Relaxed surfaces of ScIr2O6 (P-31m)

Miller indices refer to the conventional cell with roughly a = 5.1 Å, c = 4.7 Å. A slab's termination, or an adsorbate's site, needn't be the most stable one. Unless it was free, the lattice is the bulk crystal's, which may come from another functional.

A (0001) slab with Cl added as an adsorbate (ClIr4O12Sc2), relaxed in RPBE with the first 12 atoms held:
19
Lattice="5.0976 0 0 -2.5488 4.4146 0 0 0 23.1282" pbc="T T F"
O 3.165 0 6.243
O 0.966 1.674 6.243
O -1.582 2.741 6.243
Ir 2.549 1.472 7.29
Ir 0 2.943 7.29
O 1.755 0 8.427
O -0.877 1.52 8.427
O 1.671 2.895 8.427
Sc 0 0 9.678
O 3.346 0 10.942
O 0.876 1.517 10.942
O -1.673 2.898 10.942
Ir 2.549 1.471 12.036
Ir 0 2.943 12.036
O 1.812 0 13.221
O -0.906 1.569 13.221
O 1.643 2.845 13.221
Sc 0 0 14.15
Cl -0.008 0.014 16.449
